Relaxed structures from a DFT study of Ni(Me-amd)2 adsorbed on Ni/Si-terminated NiSi(111) precovered with 2.6 Si per nm²

They can include metastable forms and reference structures, such as a clean host or a free molecule. Learned potentials proposed many of the starting structures, and made any amorphous part.

A slab (Ni56Si68), relaxed in rev-vdW-DF2 with the first 68 atoms held:
124
Lattice="12.7812 0 0 -2.3901 12.0786 0 0 0 25" pbc="T T F"
Si 12.391 1.375 6
Si 5.402 4.395 6
Si 11.195 7.415 6
Si 4.207 10.434 6
Ni 7.761 0.351 6.214
Ni 0.773 3.371 6.214
Ni 6.566 6.391 6.214
Ni -0.422 9.41 6.214
Si 2.795 2.331 6.349
Si 8.588 5.351 6.349
Si 1.6 8.37 6.349
Si 7.393 11.39 6.349
Si 8.068 2.721 6.425
Si 1.08 5.741 6.425
Si 6.873 8.76 6.425
Si -0.115 11.78 6.425
Ni 10.09 1.681 6.56
Ni 3.102 4.701 6.56
Ni 8.895 7.721 6.56
Ni 1.907 10.74 6.56
Si 5.46 0.657 6.774
Si 11.253 3.677 6.774
Si 4.265 6.697 6.774
Si 10.058 9.716 6.774
Ni 4.741 2.824 7.511
Ni 10.534 5.844 7.511
Ni 3.546 8.863 7.511
Ni 9.339 11.883 7.511
Ni 1.213 1.257 7.78
Ni 7.007 4.277 7.78
Ni 0.018 7.296 7.78
Ni 5.811 10.316 7.78
Si 7.483 0.404 8.517
Si 0.494 3.424 8.517
Si 6.288 6.443 8.517
Si -0.701 9.463 8.517
Ni 8.646 2.4 8.731
Ni 1.658 5.42 8.731
Ni 7.451 8.439 8.731
Ni 0.463 11.459 8.731
Si 10.668 1.36 8.866
Si 3.16 1.75 8.942
Si 3.68 4.379 8.866
Si 8.953 4.77 8.942
Si 9.473 7.399 8.866
Si 1.965 7.789 8.942
Si 2.485 10.419 8.866
Si 7.758 10.809 8.942
Ni 5.182 0.71 9.077
Ni 10.975 3.73 9.077
Ni 3.987 6.749 9.077
Ni 9.78 9.769 9.077
Si 6.345 2.706 9.291
Si -0.643 5.725 9.291
Si 5.15 8.745 9.291
Si -1.838 11.765 9.291
Ni -0.167 1.853 10.028
Ni 5.627 4.873 10.028
Ni -1.362 7.892 10.028
Ni 4.432 10.912 10.028
Ni 9.087 0.286 10.296
Ni 2.099 3.305 10.296
Ni 7.892 6.325 10.296
Ni 0.903 9.345 10.296
Si 8.368 2.453 11.033
Si 1.38 5.472 11.033
Si 7.173 8.492 11.033
Si 0.185 11.512 11.033
Ni 3.744 1.423 11.239
Ni 9.536 4.442 11.239
Ni 2.55 7.462 11.238
Ni 8.341 10.482 11.239
Si 5.758 0.366 11.427
Si 11.036 0.773 11.442
Si 11.551 3.387 11.426
Si 4.047 3.793 11.442
Si 4.564 6.406 11.427
Si 9.841 6.812 11.442
Si 10.356 9.426 11.426
Si 2.852 9.832 11.442
Ni 6.066 2.749 11.604
Ni -0.922 5.767 11.605
Ni 4.871 8.788 11.604
Ni -2.117 11.807 11.604
Si 1.448 1.725 11.796
Si 7.242 4.745 11.797
Si 0.253 7.763 11.795
Si 6.046 10.784 11.797
Ni 7.703 0.885 12.547
Ni 0.714 3.905 12.546
Ni 6.508 6.925 12.548
Ni -0.48 9.944 12.547
Ni 9.919 2.282 12.808
Ni 2.931 5.302 12.808
Ni 8.724 8.321 12.807
Ni 1.736 11.341 12.808
Si 3.457 1.423 13.574
Si 9.25 4.441 13.574
Si 2.262 7.462 13.573
Si 8.055 10.481 13.574
Ni 11.468 0.447 13.72
Ni 4.48 3.468 13.721
Ni 10.273 6.486 13.72
Ni 3.284 9.507 13.72
Ni 1.055 1.574 13.997
Si 6.276 2.178 13.993
Si 11.909 2.759 14.025
Ni 6.849 4.595 13.999
Si -0.712 5.197 13.992
Si 4.921 5.78 14.026
Ni -0.139 7.614 13.997
Si 5.08 8.217 13.993
Si 10.714 8.798 14.023
Ni 5.654 10.634 13.998
Si -1.908 11.235 13.992
Si 3.726 11.819 14.025
Si 9.25 0.518 14.337
Si 2.261 3.538 14.336
Si 8.056 6.558 14.337
Si 1.067 9.577 14.337
Si 8.41 2.687 14.937
Si 1.421 5.707 14.934
Si 7.215 8.726 14.937
Si 0.226 11.746 14.937

A slab (Ni56Si68), relaxed in rev-vdW-DF2 with the first 68 atoms held:
124
Lattice="12.7812 0 0 -2.3901 12.0786 0 0 0 25" pbc="T T F"
Si 12.391 1.375 6
Si 5.402 4.395 6
Si 11.195 7.415 6
Si 4.207 10.434 6
Ni 7.761 0.351 6.214
Ni 0.773 3.371 6.214
Ni 6.566 6.391 6.214
Ni -0.422 9.41 6.214
Si 2.795 2.331 6.349
Si 8.588 5.351 6.349
Si 1.6 8.37 6.349
Si 7.393 11.39 6.349
Si 8.068 2.721 6.425
Si 1.08 5.741 6.425
Si 6.873 8.76 6.425
Si -0.115 11.78 6.425
Ni 10.09 1.681 6.56
Ni 3.102 4.701 6.56
Ni 8.895 7.721 6.56
Ni 1.907 10.74 6.56
Si 5.46 0.657 6.774
Si 11.253 3.677 6.774
Si 4.265 6.697 6.774
Si 10.058 9.716 6.774
Ni 4.741 2.824 7.511
Ni 10.534 5.844 7.511
Ni 3.546 8.863 7.511
Ni 9.339 11.883 7.511
Ni 1.213 1.257 7.78
Ni 7.007 4.277 7.78
Ni 0.018 7.296 7.78
Ni 5.811 10.316 7.78
Si 7.483 0.404 8.517
Si 0.494 3.424 8.517
Si 6.288 6.443 8.517
Si -0.701 9.463 8.517
Ni 8.646 2.4 8.731
Ni 1.658 5.42 8.731
Ni 7.451 8.439 8.731
Ni 0.463 11.459 8.731
Si 10.668 1.36 8.866
Si 3.16 1.75 8.942
Si 3.68 4.379 8.866
Si 8.953 4.77 8.942
Si 9.473 7.399 8.866
Si 1.965 7.789 8.942
Si 2.485 10.419 8.866
Si 7.758 10.809 8.942
Ni 5.182 0.71 9.077
Ni 10.975 3.73 9.077
Ni 3.987 6.749 9.077
Ni 9.78 9.769 9.077
Si 6.345 2.706 9.291
Si -0.643 5.725 9.291
Si 5.15 8.745 9.291
Si -1.838 11.765 9.291
Ni -0.167 1.853 10.028
Ni 5.627 4.873 10.028
Ni -1.362 7.892 10.028
Ni 4.432 10.912 10.028
Ni 9.087 0.286 10.296
Ni 2.099 3.305 10.296
Ni 7.892 6.325 10.296
Ni 0.903 9.345 10.296
Si 8.368 2.453 11.033
Si 1.38 5.472 11.033
Si 7.173 8.492 11.033
Si 0.185 11.512 11.033
Ni 3.743 1.433 11.237
Ni 9.533 4.445 11.247
Ni 8.343 10.486 11.248
Ni 2.546 7.469 11.252
Si 5.757 0.371 11.424
Si 11.032 0.777 11.403
Si 11.543 3.402 11.41
Si 4.058 3.802 11.438
Si 4.575 6.413 11.425
Si 9.851 6.801 11.45
Si 10.36 9.422 11.426
Si 2.847 9.832 11.44
Ni 6.07 2.752 11.612
Ni -0.911 5.765 11.606
Ni 4.87 8.782 11.601
Ni -2.115 11.8 11.597
Si 1.446 1.735 11.794
Si 7.247 4.748 11.807
Si 0.253 7.781 11.778
Si 6.037 10.78 11.795
Ni 7.703 0.876 12.539
Ni 0.663 3.924 12.612
Ni 6.521 6.928 12.565
Ni -0.484 9.967 12.572
Ni 9.9 2.269 12.814
Ni 2.962 5.318 12.795
Ni 8.729 8.302 12.801
Ni 1.738 11.364 12.806
Ni 11.431 0.372 13.647
Si 3.436 1.449 13.573
Si 9.346 4.434 13.617
Si 2.151 7.342 13.624
Si 8.013 10.432 13.574
Ni 4.501 3.473 13.737
Ni 10.345 6.484 13.732
Ni 3.273 9.473 13.678
Si 11.852 2.614 13.901
Ni 1.051 1.534 13.986
Si 6.27 2.148 13.998
Ni 6.875 4.598 14.008
Si -0.381 5.529 14.011
Si 4.911 5.78 14.038
Ni -0.137 7.747 13.971
Si 5.058 8.201 13.999
Si 10.68 8.824 14.019
Ni 5.64 10.608 13.994
Si -1.926 11.237 14.008
Si 3.727 11.799 14.024
Si 2.309 3.615 14.246
Si 8.108 6.538 14.324
Si 1.122 9.6 14.333
Si 9.231 0.497 14.352
Si 8.388 2.683 14.919
Si 7.198 8.674 14.925
Si 0.229 11.739 14.911
Si 0.308 3.8 15.553

A slab (C8H18N4Ni57Si68), relaxed in rev-vdW-DF2 with the first 68 atoms held:
155
Lattice="12.7812 0 0 -2.3901 12.0786 0 0 0 27.5" pbc="T T F"
Si 12.391 1.375 6
Si 5.402 4.395 6
Si 11.195 7.415 6
Si 4.207 10.434 6
Ni 7.761 0.351 6.214
Ni 0.773 3.371 6.214
Ni 6.566 6.391 6.214
Ni -0.422 9.41 6.214
Si 2.795 2.331 6.349
Si 8.588 5.351 6.349
Si 1.6 8.37 6.349
Si 7.393 11.39 6.349
Si 8.068 2.721 6.425
Si 1.08 5.741 6.425
Si 6.873 8.76 6.425
Si -0.115 11.78 6.425
Ni 10.09 1.681 6.56
Ni 3.102 4.701 6.56
Ni 8.895 7.721 6.56
Ni 1.907 10.74 6.56
Si 5.46 0.657 6.774
Si 11.253 3.677 6.774
Si 4.265 6.697 6.774
Si 10.058 9.716 6.774
Ni 4.741 2.824 7.511
Ni 10.534 5.844 7.511
Ni 3.546 8.863 7.511
Ni 9.339 11.883 7.511
Ni 1.213 1.257 7.78
Ni 7.007 4.277 7.78
Ni 0.018 7.296 7.78
Ni 5.811 10.316 7.78
Si 7.483 0.404 8.517
Si 0.494 3.424 8.517
Si 6.288 6.443 8.517
Si -0.701 9.463 8.517
Ni 8.646 2.4 8.731
Ni 1.658 5.42 8.731
Ni 7.451 8.439 8.731
Ni 0.463 11.459 8.731
Si 10.668 1.36 8.866
Si 3.16 1.75 8.942
Si 3.68 4.379 8.866
Si 8.953 4.77 8.942
Si 9.473 7.399 8.866
Si 1.965 7.789 8.942
Si 2.485 10.419 8.866
Si 7.758 10.809 8.942
Ni 5.182 0.71 9.077
Ni 10.975 3.73 9.077
Ni 3.987 6.749 9.077
Ni 9.78 9.769 9.077
Si 6.345 2.706 9.291
Si -0.643 5.725 9.291
Si 5.15 8.745 9.291
Si -1.838 11.765 9.291
Ni -0.167 1.853 10.028
Ni 5.627 4.873 10.028
Ni -1.362 7.892 10.028
Ni 4.432 10.912 10.028
Ni 9.087 0.286 10.296
Ni 2.099 3.305 10.296
Ni 7.892 6.325 10.296
Ni 0.903 9.345 10.296
Si 8.368 2.453 11.033
Si 1.38 5.472 11.033
Si 7.173 8.492 11.033
Si 0.185 11.512 11.033
Ni 3.745 1.435 11.24
Ni 2.549 7.453 11.172
Ni 8.342 10.479 11.239
Ni 9.534 4.445 11.261
Si 5.752 0.366 11.409
Si 11.027 0.78 11.447
Si 4.056 3.806 11.439
Si 4.543 6.395 11.424
Si 9.843 6.812 11.444
Si 10.376 9.434 11.438
Si 2.852 9.833 11.445
Si 11.57 3.399 11.452
Ni 6.073 2.747 11.601
Ni 4.863 8.779 11.605
Ni -2.12 11.812 11.613
Ni -0.908 5.767 11.654
Si 1.45 1.723 11.757
Si 7.223 4.758 11.816
Si 0.25 7.777 11.777
Si 6.046 10.774 11.797
Ni 7.698 0.863 12.509
Ni 6.486 6.943 12.502
Ni -0.455 9.961 12.588
Ni 0.739 3.924 12.651
Ni 9.9 2.29 12.825
Ni 8.724 8.331 12.807
Ni 1.751 11.345 12.81
Ni 2.945 5.275 12.89
Si 2.341 7.561 13.418
Si 3.508 1.378 13.558
Si 9.13 4.454 13.585
Si 8.024 10.486 13.57
Ni 11.437 0.441 13.724
Ni 4.53 3.43 13.692
Ni 10.218 6.479 13.728
Ni 3.314 9.556 13.752
Ni 1.036 1.493 13.931
Si 5.087 8.176 13.949
Si 6.373 2.216 13.988
Si 11.895 2.717 14.029
Ni 6.721 4.7 14.004
Ni -0.11 7.618 13.99
Si 10.719 8.767 14.016
Ni 5.652 10.635 14.008
Si -1.998 11.177 13.985
Si 3.747 11.857 14.022
Si -0.853 5.133 14.083
Si 9.221 0.533 14.335
Si 2.358 3.368 14.306
Si 7.987 6.603 14.304
Si 4.657 5.701 14.43
Si 1.106 9.546 14.398
Si 1.333 5.805 14.55
Si 0.156 11.672 14.787
Si 8.462 2.717 15.047
Si 7.186 8.774 14.968
N 2.416 3.82 16.122
N 3.776 5.689 16.136
C 2.302 5.341 16.183
H 4.947 0.436 16.506
Ni 4.267 3.918 16.706
H 3.717 7.75 16.69
H 1.698 1.977 16.817
H 0.465 3.256 16.8
H 7.221 5.475 16.812
H 5.292 6.941 16.867
C 1.527 3.045 17.011
C 4.209 6.809 16.994
H 3.417 0.647 17.396
C 4.494 0.856 17.43
H 0.55 5.516 17.426
C 1.595 5.857 17.424
H 1.568 6.956 17.405
N 4.724 2.269 17.577
H 7.397 1.215 17.714
N 5.923 4.063 17.658
C 7.036 4.967 17.776
C 5.925 2.759 17.914
H 7.97 4.449 18.047
H 1.754 3.254 18.065
H 4.007 6.607 18.054
H 4.911 0.295 18.285
H 2.078 5.527 18.358
C 7.044 1.935 18.47
H 6.837 5.747 18.532
H 7.895 2.551 18.78
H 6.692 1.359 19.339

A slab (C8H18N4Ni57Si68), relaxed in rev-vdW-DF2 with the first 68 atoms held:
155
Lattice="12.7812 0 0 -2.3901 12.0786 0 0 0 27.5" pbc="T T F"
Si 12.391 1.375 6
Si 5.402 4.395 6
Si 11.195 7.415 6
Si 4.207 10.434 6
Ni 7.761 0.351 6.214
Ni 0.773 3.371 6.214
Ni 6.566 6.391 6.214
Ni -0.422 9.41 6.214
Si 2.795 2.331 6.349
Si 8.588 5.351 6.349
Si 1.6 8.37 6.349
Si 7.393 11.39 6.349
Si 8.068 2.721 6.425
Si 1.08 5.741 6.425
Si 6.873 8.76 6.425
Si -0.115 11.78 6.425
Ni 10.09 1.681 6.56
Ni 3.102 4.701 6.56
Ni 8.895 7.721 6.56
Ni 1.907 10.74 6.56
Si 5.46 0.657 6.774
Si 11.253 3.677 6.774
Si 4.265 6.697 6.774
Si 10.058 9.716 6.774
Ni 4.741 2.824 7.511
Ni 10.534 5.844 7.511
Ni 3.546 8.863 7.511
Ni 9.339 11.883 7.511
Ni 1.213 1.257 7.78
Ni 7.007 4.277 7.78
Ni 0.018 7.296 7.78
Ni 5.811 10.316 7.78
Si 7.483 0.404 8.517
Si 0.494 3.424 8.517
Si 6.288 6.443 8.517
Si -0.701 9.463 8.517
Ni 8.646 2.4 8.731
Ni 1.658 5.42 8.731
Ni 7.451 8.439 8.731
Ni 0.463 11.459 8.731
Si 10.668 1.36 8.866
Si 3.16 1.75 8.942
Si 3.68 4.379 8.866
Si 8.953 4.77 8.942
Si 9.473 7.399 8.866
Si 1.965 7.789 8.942
Si 2.485 10.419 8.866
Si 7.758 10.809 8.942
Ni 5.182 0.71 9.077
Ni 10.975 3.73 9.077
Ni 3.987 6.749 9.077
Ni 9.78 9.769 9.077
Si 6.345 2.706 9.291
Si -0.643 5.725 9.291
Si 5.15 8.745 9.291
Si -1.838 11.765 9.291
Ni -0.167 1.853 10.028
Ni 5.627 4.873 10.028
Ni -1.362 7.892 10.028
Ni 4.432 10.912 10.028
Ni 9.087 0.286 10.296
Ni 2.099 3.305 10.296
Ni 7.892 6.325 10.296
Ni 0.903 9.345 10.296
Si 8.368 2.453 11.033
Si 1.38 5.472 11.033
Si 7.173 8.492 11.033
Si 0.185 11.512 11.033
Ni 9.521 4.447 11.214
Ni 2.549 7.467 11.244
Ni 8.344 10.482 11.223
Ni 3.746 1.442 11.264
Si 5.761 0.403 11.443
Si 11.511 3.378 11.394
Si 4.581 6.425 11.417
Si 10.324 9.408 11.409
Si 11.025 0.759 11.487
Si 4.067 3.785 11.501
Si 9.829 6.813 11.46
Si 2.835 9.851 11.464
Ni 6.091 2.756 11.641
Ni -0.929 5.767 11.601
Ni 4.867 8.8 11.604
Ni -2.115 11.796 11.614
Si 1.434 1.714 11.82
Si 7.224 4.763 11.788
Si 0.264 7.745 11.781
Si 6.072 10.763 11.779
Ni 7.756 0.827 12.481
Ni 0.678 3.862 12.454
Ni -0.502 9.89 12.461
Ni 6.513 6.944 12.561
Ni 2.944 5.335 12.807
Ni 8.724 8.34 12.83
Ni 9.935 2.294 12.861
Ni 1.732 11.372 12.872
Si 3.396 1.467 13.544
Si 9.251 4.452 13.534
Si 2.3 7.494 13.587
Si 8.046 10.518 13.554
Ni 10.282 6.486 13.727
Ni 3.288 9.544 13.726
Ni 11.484 0.466 13.782
Ni 4.46 3.476 13.876
Si 11.916 2.793 14.034
Ni 6.861 4.598 13.985
Si -0.642 5.226 13.969
Si 4.931 5.804 14.012
Ni -0.144 7.601 13.988
Si 5.078 8.246 14.002
Si 10.728 8.81 14.015
Ni 5.664 10.636 13.986
Si -1.881 11.237 14.015
Si 3.764 11.886 13.966
Ni 1.104 1.643 14.075
Si 7.872 2.494 14.09
Si 2.102 3.819 14.284
Si 8.063 6.556 14.346
Si 1.032 9.563 14.27
Si 9.257 0.513 14.48
Si 7.229 8.749 14.935
Si 0.261 11.7 14.904
Si 5.713 1.978 14.999
Si 1.361 5.974 15.148
Ni 3.027 2.431 15.71
N 0.582 11.859 16.699
H 7.084 0.25 16.773
N 5.859 1.946 16.797
H 2.297 10.655 16.752
N 1.711 1.662 16.961
H 0.461 3.337 17.009
N 4.052 3.318 17.158
C 2.042 0.487 17.423
C 6.926 1.142 17.395
H 7.892 1.676 17.444
H -0.353 1.821 17.442
C 1.413 10.857 17.373
C 0.59 2.387 17.542
C 5.23 2.907 17.544
H 2.439 4.616 17.459
H 0.894 9.896 17.532
H 4.018 5.383 17.664
C 3.45 4.453 17.846
H 1.76 11.253 18.34
H 6.638 0.808 18.405
H -2.09 11.861 18.43
H 0.759 2.604 18.611
H 6.009 4.597 18.589
C -1.01 11.959 18.628
C 5.928 3.508 18.735
H 6.936 3.108 18.87
H 3.388 4.29 18.936
H -0.616 10.964 18.858
H 1.489 0.523 19.516
H 5.356 3.348 19.662

A slab (C8H18N4Ni57Si68), relaxed in rev-vdW-DF2 with the first 68 atoms held:
155
Lattice="12.7812 0 0 -2.3901 12.0786 0 0 0 27.5" pbc="T T F"
Si 12.391 1.375 6
Si 5.402 4.395 6
Si 11.195 7.415 6
Si 4.207 10.434 6
Ni 7.761 0.351 6.214
Ni 0.773 3.371 6.214
Ni 6.566 6.391 6.214
Ni -0.422 9.41 6.214
Si 2.795 2.331 6.349
Si 8.588 5.351 6.349
Si 1.6 8.37 6.349
Si 7.393 11.39 6.349
Si 8.068 2.721 6.425
Si 1.08 5.741 6.425
Si 6.873 8.76 6.425
Si -0.115 11.78 6.425
Ni 10.09 1.681 6.56
Ni 3.102 4.701 6.56
Ni 8.895 7.721 6.56
Ni 1.907 10.74 6.56
Si 5.46 0.657 6.774
Si 11.253 3.677 6.774
Si 4.265 6.697 6.774
Si 10.058 9.716 6.774
Ni 4.741 2.824 7.511
Ni 10.534 5.844 7.511
Ni 3.546 8.863 7.511
Ni 9.339 11.883 7.511
Ni 1.213 1.257 7.78
Ni 7.007 4.277 7.78
Ni 0.018 7.296 7.78
Ni 5.811 10.316 7.78
Si 7.483 0.404 8.517
Si 0.494 3.424 8.517
Si 6.288 6.443 8.517
Si -0.701 9.463 8.517
Ni 8.646 2.4 8.731
Ni 1.658 5.42 8.731
Ni 7.451 8.439 8.731
Ni 0.463 11.459 8.731
Si 10.668 1.36 8.866
Si 3.16 1.75 8.942
Si 3.68 4.379 8.866
Si 8.953 4.77 8.942
Si 9.473 7.399 8.866
Si 1.965 7.789 8.942
Si 2.485 10.419 8.866
Si 7.758 10.809 8.942
Ni 5.182 0.71 9.077
Ni 10.975 3.73 9.077
Ni 3.987 6.749 9.077
Ni 9.78 9.769 9.077
Si 6.345 2.706 9.291
Si -0.643 5.725 9.291
Si 5.15 8.745 9.291
Si -1.838 11.765 9.291
Ni -0.167 1.853 10.028
Ni 5.627 4.873 10.028
Ni -1.362 7.892 10.028
Ni 4.432 10.912 10.028
Ni 9.087 0.286 10.296
Ni 2.099 3.305 10.296
Ni 7.892 6.325 10.296
Ni 0.903 9.345 10.296
Si 8.368 2.453 11.033
Si 1.38 5.472 11.033
Si 7.173 8.492 11.033
Si 0.185 11.512 11.033
Ni 3.74 1.418 11.206
Ni 9.534 4.442 11.24
Ni 2.549 7.472 11.247
Ni 8.343 10.481 11.245
Si 5.75 0.373 11.411
Si 11.546 3.386 11.425
Si 4.559 6.408 11.423
Si 9.841 6.815 11.445
Si 10.38 9.439 11.438
Si 2.848 9.854 11.435
Si 11.026 0.775 11.45
Si 4.041 3.797 11.452
Ni 6.059 2.743 11.606
Ni -0.919 5.771 11.608
Ni 4.876 8.792 11.602
Ni -2.119 11.812 11.626
Si 1.445 1.726 11.789
Si 7.241 4.742 11.801
Si 0.25 7.772 11.786
Si 6.039 10.794 11.801
Ni 7.691 0.9 12.516
Ni 0.715 3.891 12.523
Ni 6.508 6.912 12.529
Ni -0.447 9.973 12.62
Ni 9.919 2.301 12.822
Ni 2.929 5.315 12.823
Ni 8.716 8.324 12.809
Ni 1.766 11.364 12.866
Si 3.474 1.498 13.489
Si 9.261 4.454 13.579
Si 2.275 7.45 13.58
Si 7.966 10.495 13.57
Ni 11.412 0.464 13.736
Ni 4.49 3.502 13.74
Ni 10.288 6.485 13.719
Ni 3.321 9.487 13.667
Si 6.271 2.139 13.934
Ni 1.068 1.587 14.007
Si 11.917 2.776 14.021
Ni 6.854 4.598 14.009
Si -0.67 5.214 13.992
Si 4.932 5.809 14.035
Ni -0.125 7.617 13.986
Si 5.14 8.248 13.992
Si 10.709 8.774 14.007
Ni 5.572 10.696 13.987
Si -2.062 11.175 14.006
Si 9.187 0.548 14.326
Si 2.248 3.571 14.339
Si 8.06 6.564 14.327
Si 1.166 9.53 14.387
Si 3.562 11.744 14.383
Si 0.091 11.764 14.62
Si 8.376 2.733 14.947
Si 1.439 5.756 15.022
Si 7.261 8.74 15
N 2.882 11.706 16.214
H 4.684 1.656 16.332
Ni 1.077 10.755 16.362
H -0.402 7.93 16.678
C 5.279 0.939 16.914
H 6.304 1.335 17.01
N -0.588 9.987 16.959
H 5.427 9.846 17.099
C 3.457 10.693 17.071
H 5.394 11.615 17.13
H 1.008 1.728 17.403
H 10.828 8.416 17.366
C -0.87 8.633 17.384
N 2.539 9.859 17.403
H 2.575 7.785 17.525
C 4.886 10.718 17.505
N -0.153 12.07 17.541
C -1.006 11.068 17.646
H 2.716 2.017 17.766
H 4.827 0.824 17.91
H 9.849 11.942 17.915
C 1.878 1.333 17.96
C 2.765 8.657 18.174
H 9.898 10.197 18.27
H -0.485 8.417 18.4
C 10.457 11.136 18.359
H 3.787 8.586 18.576
H 4.963 10.685 18.603
H 1.648 1.383 19.04
H 2.042 8.617 19.002
H -2.191 11.375 19.426

A slab (C8H18N4Ni57Si68), relaxed in rev-vdW-DF2 with the first 68 atoms held:
155
Lattice="12.7812 0 0 -2.3901 12.0786 0 0 0 27.5" pbc="T T F"
Si 12.391 1.375 6
Si 5.402 4.395 6
Si 11.195 7.415 6
Si 4.207 10.434 6
Ni 7.761 0.351 6.214
Ni 0.773 3.371 6.214
Ni 6.566 6.391 6.214
Ni -0.422 9.41 6.214
Si 2.795 2.331 6.349
Si 8.588 5.351 6.349
Si 1.6 8.37 6.349
Si 7.393 11.39 6.349
Si 8.068 2.721 6.425
Si 1.08 5.741 6.425
Si 6.873 8.76 6.425
Si -0.115 11.78 6.425
Ni 10.09 1.681 6.56
Ni 3.102 4.701 6.56
Ni 8.895 7.721 6.56
Ni 1.907 10.74 6.56
Si 5.46 0.657 6.774
Si 11.253 3.677 6.774
Si 4.265 6.697 6.774
Si 10.058 9.716 6.774
Ni 4.741 2.824 7.511
Ni 10.534 5.844 7.511
Ni 3.546 8.863 7.511
Ni 9.339 11.883 7.511
Ni 1.213 1.257 7.78
Ni 7.007 4.277 7.78
Ni 0.018 7.296 7.78
Ni 5.811 10.316 7.78
Si 7.483 0.404 8.517
Si 0.494 3.424 8.517
Si 6.288 6.443 8.517
Si -0.701 9.463 8.517
Ni 8.646 2.4 8.731
Ni 1.658 5.42 8.731
Ni 7.451 8.439 8.731
Ni 0.463 11.459 8.731
Si 10.668 1.36 8.866
Si 3.16 1.75 8.942
Si 3.68 4.379 8.866
Si 8.953 4.77 8.942
Si 9.473 7.399 8.866
Si 1.965 7.789 8.942
Si 2.485 10.419 8.866
Si 7.758 10.809 8.942
Ni 5.182 0.71 9.077
Ni 10.975 3.73 9.077
Ni 3.987 6.749 9.077
Ni 9.78 9.769 9.077
Si 6.345 2.706 9.291
Si -0.643 5.725 9.291
Si 5.15 8.745 9.291
Si -1.838 11.765 9.291
Ni -0.167 1.853 10.028
Ni 5.627 4.873 10.028
Ni -1.362 7.892 10.028
Ni 4.432 10.912 10.028
Ni 9.087 0.286 10.296
Ni 2.099 3.305 10.296
Ni 7.892 6.325 10.296
Ni 0.903 9.345 10.296
Si 8.368 2.453 11.033
Si 1.38 5.472 11.033
Si 7.173 8.492 11.033
Si 0.185 11.512 11.033
Ni 9.525 4.445 11.237
Ni 2.545 7.471 11.236
Ni 8.334 10.49 11.232
Ni 3.738 1.417 11.268
Si 5.75 0.36 11.437
Si 11.531 3.381 11.419
Si 4.039 3.806 11.441
Si 4.562 6.421 11.415
Si 10.309 9.411 11.403
Si 11.032 0.771 11.46
Si 9.829 6.812 11.456
Si 2.834 9.857 11.501
Ni 6.056 2.741 11.596
Ni -0.928 5.765 11.608
Ni 4.859 8.806 11.597
Ni -2.11 11.818 11.624
Si 1.452 1.724 11.782
Si 7.231 4.749 11.802
Si 0.265 7.738 11.758
Si 6.046 10.794 11.793
Ni -0.52 9.898 12.438
Ni 7.703 0.907 12.549
Ni 0.699 3.888 12.506
Ni 6.497 6.934 12.543
Ni 9.923 2.289 12.823
Ni 2.928 5.342 12.803
Ni 8.712 8.335 12.824
Ni 1.758 11.376 12.919
Si 3.451 1.474 13.613
Si 9.247 4.462 13.569
Si 2.282 7.472 13.595
Si 8.03 10.5 13.563
Ni 11.491 0.435 13.739
Ni 4.479 3.517 13.709
Ni 10.263 6.487 13.731
Ni 3.247 9.555 13.803
Si 6.274 2.2 13.906
Ni -0.188 7.534 13.94
Ni 1.056 1.619 13.979
Si 11.903 2.766 14.02
Ni 6.844 4.618 14.01
Si -0.703 5.189 13.99
Si 4.919 5.82 14.034
Si 5.074 8.272 13.953
Si 10.719 8.802 14.036
Ni 5.614 10.683 13.973
Si -1.831 11.22 14
Si 0.911 9.501 14.168
Si 9.253 0.526 14.329
Si 2.25 3.599 14.275
Si 8.046 6.576 14.346
Si 3.668 11.86 14.406
Si 8.401 2.714 14.915
Si 7.205 8.756 14.933
Si 1.425 5.75 14.995
Si 0.078 12.02 15.172
Ni 1.792 10.662 15.772
N 3.431 11.988 16.299
H 5.086 1.873 16.394
H 1.226 2.217 16.54
N 3.494 9.793 16.732
H 3.469 7.706 16.762
N 2.084 0.355 16.929
C 5.679 1.183 17.011
C 4.034 10.935 17.006
H 5.072 8.406 17.089
H 6.651 1.663 17.218
C 3.991 8.535 17.262
C 1.27 1.488 17.36
H 1.143 8.402 17.352
N 0.733 10.447 17.388
H 5.894 11.892 17.43
H 0.231 1.196 17.592
C -0.102 11.385 17.77
C 5.189 11.199 17.917
H 5.14 1.024 17.96
C 0.767 9.152 18.06
H 1.714 1.988 18.236
H 5.717 10.271 18.167
H 3.801 8.461 18.347
H -0.232 8.822 18.385
H 1.444 9.163 18.933
H -1.932 11.115 18.863
H 4.851 11.67 18.855
C -0.867 11.321 19.061
H 1.572 0.206 19.585
H -0.478 10.544 19.726
